Relaxed structures: Mg3Hg2Se5

In Mg3Hg2Se5, one Se atom in 25 (next to 4 Hg) was replaced by P or Sb. All runs used one cell of 50 atoms, in which the atoms and the lattice relaxed.

Mg3Hg2Se5 (I-4m2), relaxed in r2SCAN+rVV10 (our DFT code):
{"group": "I-4m2", "cell": {"a": 4.265, "c": 29.9}, "sites": [["Hg", "4f", 0, 0.5, 0.5528], ["Mg", "2d", 0, 0.5, 0.75], ["Mg", "4f", 0, 0.5, 0.1535], ["Se", "2b", 0, 0, 0.5], ["Se", "4e", 0, 0, 0.1059], ["Se", "4e", 0, 0, 0.2983]]}

Mg3Hg2Se5 (I-4m2), relaxed in LDA (CP2K):
{"group": "I-4m2", "cell": {"a": 4.246, "c": 29.72}, "sites": [["Hg", "4e", 0, 0, 0.198], ["Mg", "2a", 0, 0, 0], ["Mg", "4e", 0, 0, 0.4025], ["Se", "2d", 0, 0.5, 0.75], ["Se", "4f", 0, 0.5, 0.1457], ["Se", "4f", 0, 0.5, 0.5487]]}

P substituting for Se (next to 4 Hg) in Mg3Hg2Se5 (I-4m2), 1 in 25, relaxed in r2SCAN (our DFT code):
{"group": "I-4", "cell": {"a": 9.521, "c": 30.195}, "sites": [["Hg", "4e", 0, 0, 0.197], ["Hg", "8g", 0.0912, 0.3178, 0.2997], ["Hg", "8g", 0.1068, 0.3011, 0.6975], ["Mg", "2a", 0, 0, 0], ["Mg", "4e", 0, 0, 0.4033], ["Mg", "8g", 0.1, 0.2992, 0.0969], ["Mg", "8g", 0.1, 0.3003, 0.4999], ["Mg", "8g", 0.1006, 0.3007, 0.9033], ["P", "2c", 0, 0.5, 0.25], ["Se", "4f", 0, 0.5, 0.0486], ["Se", "4f", 0, 0.5, 0.6448], ["Se", "8g", 0.0977, 0.7993, 0.3555], ["Se", "8g", 0.0995, 0.7997, 0.9516], ["Se", "8g", 0.0996, 0.802, 0.7486], ["Se", "8g", 0.0997, 0.8001, 0.5483], ["Se", "8g", 0.1019, 0.7988, 0.1447]]}

P substituting for Se (next to 4 Hg) in Mg3Hg2Se5 (I-4m2), 1 in 25, relaxed in PBEsol (our DFT code):
{"group": "I-4", "cell": {"a": 9.489, "c": 30.003}, "sites": [["Hg", "4e", 0, 0, 0.1975], ["Hg", "8g", 0.0916, 0.3169, 0.2993], ["Hg", "8g", 0.1056, 0.3006, 0.6979], ["Mg", "2a", 0, 0, 0], ["Mg", "4e", 0, 0, 0.4028], ["Mg", "8g", 0.1, 0.2991, 0.0976], ["Mg", "8g", 0.1001, 0.3005, 0.4998], ["Mg", "8g", 0.1004, 0.3007, 0.9027], ["P", "2c", 0, 0.5, 0.25], ["Se", "4f", 0, 0.5, 0.049], ["Se", "4f", 0, 0.5, 0.6459], ["Se", "8g", 0.0976, 0.7995, 0.3544], ["Se", "8g", 0.0997, 0.7997, 0.9513], ["Se", "8g", 0.0997, 0.7999, 0.5485], ["Se", "8g", 0.1002, 0.8021, 0.7486], ["Se", "8g", 0.1021, 0.7988, 0.1458]]}

P substituting for Se (next to 4 Hg) in Mg3Hg2Se5 (I-4m2), 1 in 25, relaxed in r2SCAN+rVV10 (our DFT code):
{"group": "I-4", "cell": {"a": 9.477, "c": 30.071}, "sites": [["Hg", "4e", 0, 0, 0.1974], ["Hg", "8g", 0.0914, 0.3178, 0.2997], ["Hg", "8g", 0.1082, 0.3016, 0.6976], ["Mg", "2a", 0, 0, 0], ["Mg", "4e", 0, 0, 0.4032], ["Mg", "8g", 0.0999, 0.2991, 0.0971], ["Mg", "8g", 0.1001, 0.3004, 0.4999], ["Mg", "8g", 0.1006, 0.3009, 0.9031], ["P", "2c", 0, 0.5, 0.25], ["Se", "4f", 0, 0.5, 0.0487], ["Se", "4f", 0, 0.5, 0.6451], ["Se", "8g", 0.0976, 0.7993, 0.3553], ["Se", "8g", 0.0993, 0.8022, 0.7482], ["Se", "8g", 0.0995, 0.7997, 0.9515], ["Se", "8g", 0.0997, 0.8001, 0.5483], ["Se", "8g", 0.102, 0.7991, 0.1449]]}

P substituting for Se (next to 4 Hg) in Mg3Hg2Se5 (I-4m2), 1 in 25, relaxed in HSE06 (our DFT code):
{"group": "I-4", "cell": {"a": 9.529, "c": 30.195}, "sites": [["Hg", "4e", 0, 0, 0.197], ["Hg", "8g", 0.0916, 0.3166, 0.2997], ["Hg", "8g", 0.1041, 0.3001, 0.6975], ["Mg", "2a", 0, 0, 0], ["Mg", "4e", 0, 0, 0.4032], ["Mg", "8g", 0.1, 0.3003, 0.4999], ["Mg", "8g", 0.1001, 0.2993, 0.097], ["Mg", "8g", 0.1006, 0.3005, 0.9031], ["P", "2c", 0, 0.5, 0.25], ["Se", "4f", 0, 0.5, 0.0487], ["Se", "4f", 0, 0.5, 0.6451], ["Se", "8g", 0.0979, 0.7996, 0.3551], ["Se", "8g", 0.0996, 0.7997, 0.9515], ["Se", "8g", 0.0997, 0.8, 0.5483], ["Se", "8g", 0.1007, 0.8016, 0.7491], ["Se", "8g", 0.1016, 0.7987, 0.145]]}

P substituting for Se (next to 4 Hg) in Mg3Hg2Se5 (I-4m2), 1 in 25, relaxed in LDA (CP2K):
{"group": "I-4", "cell": {"a": 9.434, "c": 29.894}, "sites": [["Hg", "4e", 0, 0, 0.198], ["Hg", "8g", 0.0914, 0.3163, 0.2991], ["Hg", "8g", 0.1051, 0.2995, 0.6986], ["Mg", "2a", 0, 0, 0], ["Mg", "4e", 0, 0, 0.4028], ["Mg", "8g", 0.0999, 0.3008, 0.9016], ["Mg", "8g", 0.1002, 0.3008, 0.4996], ["Mg", "8g", 0.1004, 0.2986, 0.0982], ["P", "2c", 0, 0.5, 0.25], ["Se", "4f", 0, 0.5, 0.0496], ["Se", "4f", 0, 0.5, 0.6472], ["Se", "8g", 0.0974, 0.7999, 0.3538], ["Se", "8g", 0.0993, 0.7994, 0.951], ["Se", "8g", 0.0998, 0.7989, 0.5488], ["Se", "8g", 0.1011, 0.8024, 0.7486], ["Se", "8g", 0.1018, 0.7986, 0.1467]]}

Sb substituting for Se (next to 4 Hg) in Mg3Hg2Se5 (I-4m2), 1 in 25, relaxed in r2SCAN (our DFT code):
{"group": "I-4", "cell": {"a": 9.561, "c": 30.355}, "sites": [["Hg", "4e", 0, 0, 0.1973], ["Hg", "8g", 0.0985, 0.302, 0.3055], ["Hg", "8g", 0.1086, 0.3038, 0.6975], ["Mg", "2a", 0, 0, 0], ["Mg", "4e", 0, 0, 0.4052], ["Mg", "8g", 0.0984, 0.3021, 0.9044], ["Mg", "8g", 0.0996, 0.3007, 0.4996], ["Mg", "8g", 0.1002, 0.2983, 0.096], ["Sb", "2c", 0, 0.5, 0.25], ["Se", "4f", 0, 0.5, 0.0488], ["Se", "4f", 0, 0.5, 0.6444], ["Se", "8g", 0.0955, 0.8013, 0.7485], ["Se", "8g", 0.1, 0.7991, 0.9524], ["Se", "8g", 0.1002, 0.799, 0.5476], ["Se", "8g", 0.1012, 0.8046, 0.1426], ["Se", "8g", 0.1028, 0.8035, 0.3575]]}

Sb substituting for Se (next to 4 Hg) in Mg3Hg2Se5 (I-4m2), 1 in 25, relaxed in PBEsol (our DFT code):
{"group": "I-4", "cell": {"a": 9.532, "c": 30.136}, "sites": [["Hg", "4e", 0, 0, 0.1979], ["Hg", "8g", 0.099, 0.301, 0.3052], ["Hg", "8g", 0.107, 0.3029, 0.6981], ["Mg", "2a", 0, 0, 0], ["Mg", "4e", 0, 0, 0.4048], ["Mg", "8g", 0.098, 0.3023, 0.9037], ["Mg", "8g", 0.0997, 0.3008, 0.4995], ["Mg", "8g", 0.1002, 0.2982, 0.0968], ["Sb", "2c", 0, 0.5, 0.25], ["Se", "4f", 0, 0.5, 0.0492], ["Se", "4f", 0, 0.5, 0.6456], ["Se", "8g", 0.0967, 0.8015, 0.7485], ["Se", "8g", 0.1002, 0.7987, 0.5479], ["Se", "8g", 0.1003, 0.7992, 0.9521], ["Se", "8g", 0.1014, 0.8049, 0.1437], ["Se", "8g", 0.1029, 0.8039, 0.3564]]}

Sb substituting for Se (next to 4 Hg) in Mg3Hg2Se5 (I-4m2), 1 in 25, relaxed in r2SCAN+rVV10 (our DFT code):
{"group": "I-4", "cell": {"a": 9.515, "c": 30.232}, "sites": [["Hg", "4e", 0, 0, 0.1977], ["Hg", "8g", 0.0987, 0.3021, 0.3055], ["Hg", "8g", 0.1098, 0.3041, 0.6977], ["Mg", "2a", 0, 0, 0], ["Mg", "4e", 0, 0, 0.4051], ["Mg", "8g", 0.0983, 0.3024, 0.9041], ["Mg", "8g", 0.0996, 0.3008, 0.4995], ["Mg", "8g", 0.1002, 0.2981, 0.0963], ["Sb", "2c", 0, 0.5, 0.25], ["Se", "4f", 0, 0.5, 0.049], ["Se", "4f", 0, 0.5, 0.6447], ["Se", "8g", 0.0954, 0.8016, 0.7481], ["Se", "8g", 0.1, 0.799, 0.9523], ["Se", "8g", 0.1003, 0.799, 0.5477], ["Se", "8g", 0.1011, 0.8051, 0.1429], ["Se", "8g", 0.103, 0.8036, 0.3573]]}

Sb substituting for Se (next to 4 Hg) in Mg3Hg2Se5 (I-4m2), 1 in 25, relaxed in HSE06 (our DFT code):
{"group": "I-4", "cell": {"a": 9.57, "c": 30.346}, "sites": [["Hg", "4f", 0, 0.5, 0.0524], ["Hg", "8g", 0.0988, 0.8014, 0.5558], ["Hg", "8g", 0.105, 0.8023, 0.9477], ["Mg", "2c", 0, 0.5, 0.25], ["Mg", "4f", 0, 0.5, 0.6551], ["Mg", "8g", 0.0983, 0.802, 0.1541], ["Mg", "8g", 0.0997, 0.8007, 0.7496], ["Mg", "8g", 0.1003, 0.7984, 0.3462], ["Sb", "2b", 0, 0, 0.5], ["Se", "4e", 0, 0, 0.1052], ["Se", "4e", 0, 0, 0.2988], ["Se", "8g", 0.098, 0.3011, 0.9989], ["Se", "8g", 0.1001, 0.2992, 0.2023], ["Se", "8g", 0.1002, 0.2989, 0.7977], ["Se", "8g", 0.1009, 0.3047, 0.3931], ["Se", "8g", 0.103, 0.3037, 0.6071]]}

Sb substituting for Se (next to 4 Hg) in Mg3Hg2Se5 (I-4m2), 1 in 25, relaxed in LDA (CP2K):
{"group": "I-4", "cell": {"a": 9.475, "c": 30.041}, "sites": [["Hg", "4e", 0, 0, 0.1984], ["Hg", "8g", 0.0991, 0.3004, 0.3048], ["Hg", "8g", 0.1078, 0.3028, 0.6985], ["Mg", "2a", 0, 0, 0], ["Mg", "4e", 0, 0, 0.4041], ["Mg", "8g", 0.0981, 0.3025, 0.9029], ["Mg", "8g", 0.0996, 0.3008, 0.4998], ["Mg", "8g", 0.0998, 0.2981, 0.0973], ["Sb", "2c", 0, 0.5, 0.25], ["Se", "4f", 0, 0.5, 0.0493], ["Se", "4f", 0, 0.5, 0.6466], ["Se", "8g", 0.0963, 0.8016, 0.7484], ["Se", "8g", 0.0999, 0.7992, 0.9517], ["Se", "8g", 0.1006, 0.7989, 0.5482], ["Se", "8g", 0.1015, 0.8048, 0.1447], ["Se", "8g", 0.1028, 0.8035, 0.3557]]}
